Relaxed structures from a DFT study of Cl on C's site next to interstitial O in SiC (P63mc); 4H polytype

They can include metastable forms, forms that only their symmetry keeps from distorting, and reference structures, such as a clean host or a free molecule. Many lattices were held, and may come from another functional. Learned potentials proposed many of the starting structures, and made any amorphous part.

A supercell with the defect (47 C, 1 Cl, 1 O and 48 Si atoms, charge -1), relaxed in HSE06:
97
Lattice="9.2337 5.3311 0 -9.2337 5.3311 0 0 5.3311 10.0772" pbc="T T T"
Si 4.599 2.666 0.011
Si -9.217 5.345 0.01
Si 0.032 5.319 0.016
Si 6.152 5.36 0.027
Si 1.565 8.003 0.022
Si 4.622 7.996 0.007
C -1.542 2.664 1.893
C 1.55 2.676 1.882
C -6.158 5.332 1.887
C -3.095 5.331 1.875
C 0.027 5.334 1.89
C 3.079 5.331 1.89
C 6.156 5.336 1.909
C -4.623 7.994 1.894
C -1.539 7.993 1.874
C 1.546 7.998 1.901
C 4.611 7.993 1.901
C 0.002 10.654 1.882
Si 0.032 1.761 2.467
Si -4.625 4.444 2.52
Si 1.549 4.442 2.536
Si 4.612 4.435 2.524
Si -1.537 4.478 2.462
Si -6.154 7.103 2.521
Si -3.08 7.106 2.517
Si 0.004 7.113 2.516
Si 3.073 7.103 2.53
Si 6.13 7.097 2.516
Si -1.535 9.766 2.517
Si 1.543 9.774 2.526
C -1.541 4.475 4.329
C 0.033 12.412 4.328
C 1.548 4.44 4.424
C -6.152 7.099 4.401
C -3.079 7.09 4.414
C 0 7.11 4.399
C 3.062 7.106 4.405
C 6.128 7.091 4.429
C -4.621 9.752 4.401
C -1.534 9.753 4.402
C 1.529 9.774 4.421
C 4.605 9.778 4.405
Si 7.709 7.997 4.645
Si -3.085 5.312 5.037
Si 0.011 5.346 5.031
Si -7.676 7.99 5.033
Si -4.621 7.979 5.047
Si -1.54 7.974 5.046
Si 1.527 7.997 5.049
Si 4.569 8.016 5.046
Si -3.081 10.61 5.043
Si -0.016 10.662 5.04
Si 3.062 10.669 5.049
Si 3.101 5.341 5.061
Cl 8.17 8.251 6.649
C 0.038 5.434 6.893
C -4.62 7.934 6.929
C -1.547 7.95 6.93
C 1.488 8.028 6.932
C 4.417 8.075 6.884
C -3.112 10.455 6.882
C 6.16 10.589 6.936
C -6.068 10.712 6.912
C -0.059 10.691 6.937
C 3.037 10.678 6.932
C 1.648 13.306 6.895
Si -3.101 8.775 7.547
Si 2.97 8.928 7.549
Si -4.501 11.622 7.527
Si -1.524 6.181 7.552
Si 1.603 6.226 7.566
Si -6.121 8.942 7.572
Si -0.04 8.88 7.557
Si 4.59 11.521 7.556
Si 1.515 11.58 7.551
Si 5.899 8.867 7.672
Si -1.682 11.345 7.661
O -2.841 12.582 7.711
Si -8.557 9.272 7.775
C 3.065 8.902 9.45
C -4.614 11.561 9.446
C -1.533 6.215 9.455
C 1.554 6.249 9.467
C -6.127 8.89 9.473
C -3.079 8.868 9.45
C -0.002 8.884 9.459
C 6.124 8.944 9.521
C -1.504 11.496 9.512
C 1.543 11.564 9.452
C 4.615 11.555 9.459
C 0.025 14.228 9.474
Si -1.543 13.324 10.047
Si -1.541 7.993 10.064
Si 1.546 8.011 10.075
Si -6.146 10.671 10.065
Si -3.094 10.653 10.075
Si 3.077 10.668 10.074

A supercell with the defect (47 C, 1 Cl, 1 O and 48 Si atoms, charge -1), relaxed in PBEsol:
97
Lattice="9.2337 5.3311 0 -9.2337 5.3311 0 0 5.3311 10.0772" pbc="T T T"
Si 0.017 0.018 0.011
Si -4.612 2.667 0.007
Si 4.601 2.668 0.008
Si 0.035 5.321 0.018
Si 6.155 5.363 0.029
Si 1.567 8.003 0.023
C -1.545 2.665 1.895
C 1.548 2.676 1.882
C -6.159 5.332 1.885
C -3.094 5.332 1.874
C 0.028 5.334 1.893
C 3.079 5.331 1.89
C 6.157 5.337 1.911
C -4.624 7.995 1.893
C -1.539 7.994 1.872
C 1.545 7.999 1.901
C 4.608 7.995 1.9
C 0.002 10.655 1.883
Si 0.03 1.763 2.472
Si -4.625 4.445 2.52
Si 1.549 4.441 2.538
Si 4.612 4.435 2.524
Si -1.537 4.477 2.465
Si -6.154 7.103 2.521
Si -3.08 7.107 2.515
Si 0.003 7.113 2.517
Si 3.072 7.102 2.532
Si 6.128 7.099 2.519
Si -1.535 9.765 2.518
Si 1.543 9.774 2.526
C -1.54 4.471 4.338
C 0.036 12.41 4.337
C 1.547 4.436 4.426
C -6.153 7.097 4.401
C -3.079 7.089 4.411
C -0.001 7.107 4.4
C 3.059 7.101 4.407
C 6.121 7.087 4.431
C -4.624 9.749 4.403
C -1.533 9.751 4.403
C 1.53 9.771 4.42
C 4.605 9.775 4.405
Si 7.704 7.988 4.642
Si -3.085 5.312 5.038
Si 0.01 5.345 5.032
Si -7.676 7.987 5.035
Si -4.619 7.976 5.043
Si -1.54 7.972 5.045
Si 1.526 7.996 5.046
Si 4.567 8.012 5.046
Si -3.082 10.611 5.043
Si -0.014 10.661 5.042
Si 3.062 10.668 5.049
Si 3.097 5.336 5.065
Cl -1.054 13.584 6.677
C 0.051 5.437 6.902
C -4.612 7.926 6.925
C -1.543 7.948 6.928
C 1.485 8.037 6.929
C 4.407 8.075 6.882
C -3.117 10.449 6.879
C 6.163 10.592 6.933
C -6.086 10.7 6.926
C -0.051 10.69 6.935
C 3.038 10.682 6.93
C 1.66 13.317 6.905
Si -4.505 11.621 7.523
Si -1.524 6.181 7.552
Si 1.604 6.258 7.559
Si -3.094 8.772 7.551
Si -6.09 8.926 7.566
Si -0.045 8.888 7.559
Si 2.967 8.937 7.553
Si 4.595 11.513 7.556
Si 1.517 11.579 7.552
Si 5.89 8.879 7.669
Si -1.674 11.335 7.653
O -2.852 12.578 7.697
Si -8.6 9.247 7.761
C -3.079 8.87 9.449
C 3.065 8.904 9.449
C -4.614 11.563 9.442
C -1.531 6.219 9.454
C 1.554 6.247 9.459
C -6.131 8.894 9.465
C -0.001 8.886 9.459
C 6.127 8.947 9.52
C -1.5 11.502 9.508
C 1.545 11.567 9.451
C 4.617 11.558 9.458
C 0.029 14.232 9.477
Si -1.543 13.325 10.045
Si -1.541 7.997 10.065
Si 1.546 8.012 10.075
Si -6.143 10.673 10.065
Si -3.092 10.656 10.071
Si 3.079 10.67 10.075

A supercell with the defect (47 C, 1 Cl, 1 O and 48 Si atoms, charge -1), relaxed in RPBE:
97
Lattice="9.2337 5.3311 0 -9.2337 5.3311 0 0 5.3311 10.0772" pbc="T T T"
Si 0.016 0.015 0.009
Si -4.611 2.666 0.008
Si 4.6 2.667 0.009
Si 0.035 5.319 0.019
Si 6.154 5.364 0.03
Si 1.566 8.003 0.021
C -1.544 2.665 1.894
C 1.549 2.676 1.882
C -6.159 5.332 1.886
C -3.095 5.332 1.875
C 0.029 5.334 1.893
C 3.079 5.331 1.889
C 6.157 5.337 1.912
C -4.624 7.995 1.893
C -1.539 7.994 1.873
C 1.545 7.999 1.9
C 4.609 7.995 1.901
C 0.002 10.654 1.882
Si 0.03 1.762 2.47
Si -4.625 4.445 2.52
Si 1.55 4.441 2.538
Si 4.612 4.435 2.524
Si -1.537 4.477 2.464
Si -6.154 7.103 2.52
Si -3.08 7.107 2.516
Si 0.004 7.113 2.516
Si 3.073 7.103 2.53
Si 6.129 7.099 2.52
Si -1.535 9.765 2.518
Si 1.543 9.774 2.526
C -1.541 4.475 4.335
C 0.037 12.409 4.333
C 1.548 4.437 4.426
C -6.151 7.098 4.4
C -3.079 7.091 4.411
C 0 7.109 4.398
C 3.059 7.102 4.406
C 6.123 7.088 4.433
C -4.623 9.75 4.402
C -1.533 9.752 4.403
C 1.53 9.771 4.42
C 4.606 9.777 4.405
Si 7.707 7.992 4.64
Si -3.085 5.313 5.038
Si 0.01 5.347 5.03
Si -7.675 7.987 5.034
Si -4.62 7.977 5.045
Si -1.54 7.973 5.045
Si 1.527 7.996 5.047
Si 4.568 8.013 5.045
Si -3.081 10.611 5.042
Si -0.013 10.661 5.042
Si 3.063 10.668 5.049
Si 3.098 5.338 5.063
Cl 8.178 8.254 6.67
C 0.045 5.438 6.897
C -4.616 7.928 6.927
C -1.544 7.949 6.929
C 1.485 8.033 6.93
C 4.407 8.075 6.881
C -3.117 10.449 6.878
C 6.162 10.594 6.933
C -6.08 10.704 6.921
C -0.052 10.69 6.935
C 3.038 10.681 6.931
C 1.657 13.31 6.9
Si -4.506 11.62 7.523
Si -1.525 6.182 7.552
Si 1.603 6.247 7.561
Si -3.097 8.772 7.551
Si -6.101 8.931 7.569
Si -0.044 8.886 7.559
Si 2.966 8.935 7.552
Si 4.593 11.515 7.556
Si 1.517 11.578 7.551
Si 5.889 8.88 7.671
Si -1.674 11.332 7.656
O -2.849 12.579 7.705
Si -8.582 9.257 7.765
C -3.079 8.869 9.45
C 3.065 8.903 9.449
C -4.616 11.561 9.444
C -1.532 6.217 9.454
C 1.554 6.247 9.462
C -6.129 8.892 9.468
C -0.001 8.885 9.459
C 6.126 8.948 9.523
C -1.5 11.499 9.512
C 1.544 11.566 9.45
C 4.616 11.557 9.458
C 0.024 14.229 9.475
Si -1.545 13.324 10.046
Si -1.541 7.995 10.065
Si 1.545 8.011 10.075
Si -6.145 10.672 10.066
Si -3.093 10.654 10.072
Si 3.079 10.669 10.074

A supercell with the defect (47 C, 1 Cl, 1 O and 48 Si atoms, charge -1), relaxed in r2SCAN:
97
Lattice="9.2337 5.3311 0 -9.2337 5.3311 0 0 5.3311 10.0772" pbc="T T T"
Si 1.547 2.679 0
Si 4.6 2.664 0.01
Si -9.217 5.344 0.014
Si -3.094 5.319 0.001
Si 0.031 5.317 0.017
Si 6.153 5.358 0.026
Si 1.566 8.001 0.024
Si 4.625 7.993 0.01
C -1.539 2.664 1.891
C 1.552 2.678 1.883
C -6.157 5.331 1.888
C -3.092 5.332 1.875
C 0.025 5.334 1.889
C 3.08 5.332 1.888
C 6.156 5.336 1.906
C -4.622 7.994 1.89
C -1.538 7.995 1.871
C 1.547 7.997 1.899
C 4.615 7.994 1.901
C 0.003 10.655 1.884
Si 0.033 1.763 2.47
Si -4.624 4.445 2.52
Si 1.549 4.444 2.535
Si 4.612 4.435 2.522
Si -1.537 4.478 2.462
Si -6.152 7.104 2.519
Si -3.079 7.108 2.515
Si 0.004 7.114 2.514
Si 3.074 7.105 2.529
Si 6.132 7.097 2.515
Si -1.535 9.767 2.515
Si 1.543 9.774 2.526
C -1.543 4.479 4.328
C 0.03 12.418 4.333
C 1.546 4.445 4.422
C -6.152 7.102 4.4
C -3.08 7.095 4.413
C -0.003 7.114 4.396
C 3.061 7.11 4.404
C 6.128 7.092 4.43
C -4.622 9.754 4.399
C -1.536 9.755 4.4
C 1.529 9.777 4.421
C 4.604 9.782 4.404
Si 7.707 8.004 4.654
Si -3.086 5.315 5.037
Si 0.008 5.349 5.029
Si -7.674 7.994 5.032
Si -1.54 7.976 5.046
Si 4.569 8.02 5.045
Si -3.081 10.607 5.043
Si -0.017 10.662 5.038
Si 3.062 10.67 5.048
Si 3.101 5.342 5.057
Si -4.622 7.981 5.051
Si 1.525 7.997 5.052
Cl 8.151 8.263 6.661
C 0.028 5.432 6.887
C -4.624 7.939 6.931
C -1.549 7.95 6.931
C 1.486 8.018 6.932
C 4.418 8.078 6.881
C -3.106 10.448 6.881
C 6.155 10.597 6.935
C -6.058 10.716 6.903
C -0.056 10.692 6.935
C 3.036 10.677 6.932
C 1.642 13.299 6.886
Si -3.103 8.77 7.548
Si 2.968 8.922 7.547
Si -4.496 11.621 7.528
Si -1.526 6.182 7.551
Si 1.605 6.198 7.575
Si -0.035 8.872 7.556
Si -6.14 8.951 7.576
Si 4.59 11.525 7.558
Si 1.517 11.58 7.552
Si 5.907 8.866 7.664
Si -1.679 11.344 7.662
O -2.853 12.569 7.708
Si -8.544 9.28 7.777
C 3.065 8.9 9.449
C -4.614 11.556 9.447
C -1.532 6.212 9.456
C 1.555 6.248 9.475
C -6.123 8.885 9.477
C -3.077 8.864 9.453
C 0 8.881 9.458
C 6.126 8.942 9.515
C -1.504 11.494 9.513
C 1.543 11.561 9.453
C 4.615 11.552 9.46
C 0.029 14.228 9.475
Si -1.541 13.325 10.047
Si -1.539 7.99 10.066
Si -6.146 10.669 10.071
Si 3.077 10.666 10.076
